Relaxed crystal structures

Pd2Pt2SeS3 (P-4m2), relaxed in r2SCAN+rVV10:
{"group": "P-4m2", "cell": {"a": 3.506, "c": 12.486}, "sites": [["Pd", "2g", 0, 0.5, 0.1337], ["Pt", "2g", 0, 0.5, 0.6215], ["Se", "1a", 0, 0, 0], ["S", "1d", 0, 0, 0.5], ["S", "2e", 0, 0, 0.2572]]}

Cs2PdPt2S4 (Fmmm), relaxed in r2SCAN+rVV10:
{"group": "Fmmm", "cell": {"a": 6.448, "b": 10.682, "c": 13.666}, "sites": [["Cs", "8i", 0, 0, 0.1586], ["Pd", "4b", 0, 0, 0.5], ["Pt", "8e", 0.25, 0.25, 0], ["S", "16m", 0, 0.3284, 0.1094]]}

Cs4PdPtC4 (P-3m1), relaxed in r2SCAN+rVV10:
{"group": "P-3m1", "cell": {"a": 5.607, "c": 10.479}, "sites": [["Pd", "1a", 0, 0, 0], ["Pt", "1b", 0, 0, 0.5], ["C", "2c", 0, 0, 0.1909], ["C", "2c", 0, 0, 0.3114], ["Cs", "2d", "1/3", "2/3", 0.1393], ["Cs", "2d", "1/3", "2/3", 0.637]]}

Cs2PdPt2O4 (C2/m), relaxed in r2SCAN+rVV10:
{"group": "C2/m", "cell": {"a": 9.739, "b": 5.831, "c": 7.252, "beta": 118}, "sites": [["Cs", "4i", 0.1173, 0, 0.3395], ["Pd", "2b", 0, 0.5, 0], ["Pt", "4e", 0.25, 0.25, 0], ["O", "4i", 0.3964, 0, 0.1905], ["O", "4i", 0.7384, 0, 0.1923]]}

Cs2PdPt2S4 (Fddd), relaxed in r2SCAN+rVV10:
{"group": "Fddd", "origin": 2, "cell": {"a": 6.379, "b": 10.815, "c": 27.233}, "sites": [["Cs", "16g", 0.125, 0.125, 0.2035], ["Pd", "8b", 0.125, 0.125, 0.625], ["Pt", "16g", 0.125, 0.125, 0.3751], ["S", "32h", 0.1243, 0.4553, 0.1799]]}

Rb2PdPt2S4 (Fmmm), relaxed in r2SCAN+rVV10:
{"group": "Fmmm", "cell": {"a": 6.43, "b": 10.532, "c": 12.98}, "sites": [["Rb", "8i", 0, 0, 0.1556], ["Pd", "4b", 0, 0, 0.5], ["Pt", "8e", 0.25, 0.25, 0], ["S", "16m", 0, 0.3276, 0.1163]]}

CsPdPtS3 (C2/m), relaxed in r2SCAN+rVV10:
{"group": "C2/m", "cell": {"a": 12.168, "b": 7.02, "c": 8.083, "beta": 119.64}, "sites": [["Cs", "4i", 0.8063, 0, 0.4157], ["Pt", "2a", 0, 0, 0], ["Pt", "2b", 0, 0.5, 0], ["Pd", "4e", 0.25, 0.25, 0], ["S", "4i", 0.2268, 0, 0.173], ["S", "8j", 0.9719, 0.2559, 0.1713]]}

Cs2PdPt2S4 (Fmmm), relaxed in r2SCAN:
{"group": "Fmmm", "cell": {"a": 6.505, "b": 10.725, "c": 14.078}, "sites": [["Cs", "8i", 0, 0, 0.1582], ["Pd", "4b", 0, 0, 0.5], ["Pt", "8e", 0.25, 0.25, 0], ["S", "16m", 0, 0.3281, 0.1057]]}

Cs2PdPt2S4 (Cmcm), relaxed in r2SCAN+rVV10:
{"group": "Cmcm", "cell": {"a": 13.623, "b": 6.322, "c": 10.905}, "sites": [["Cs", "8g", 0.157, 0.7477, 0.25], ["Pd", "4a", 0, 0, 0], ["Pt", "4b", 0, 0.5, 0], ["Pt", "4c", 0, 0.2417, 0.25], ["S", "16h", 0.1099, 0.2514, 0.0837]]}

Cs2PdPt2S4 (Fmmm), relaxed in r2SCAN+rVV10:
{"group": "Fmmm", "cell": {"a": 19.09, "b": 10.829, "c": 13.634}, "sites": [["Cs", "8i", 0, 0, 0.1561], ["Cs", "16n", 0.3336, 0, 0.1582], ["Pd", "4b", 0, 0, 0.5], ["Pd", "8e", 0.25, 0.25, 0], ["Pt", "8g", 0.1688, 0, 0], ["Pt", "16o", 0.0843, 0.2532, 0], ["S", "16m", 0, 0.3311, 0.1098], ["S", "32p", 0.3338, 0.3324, 0.1098]]}
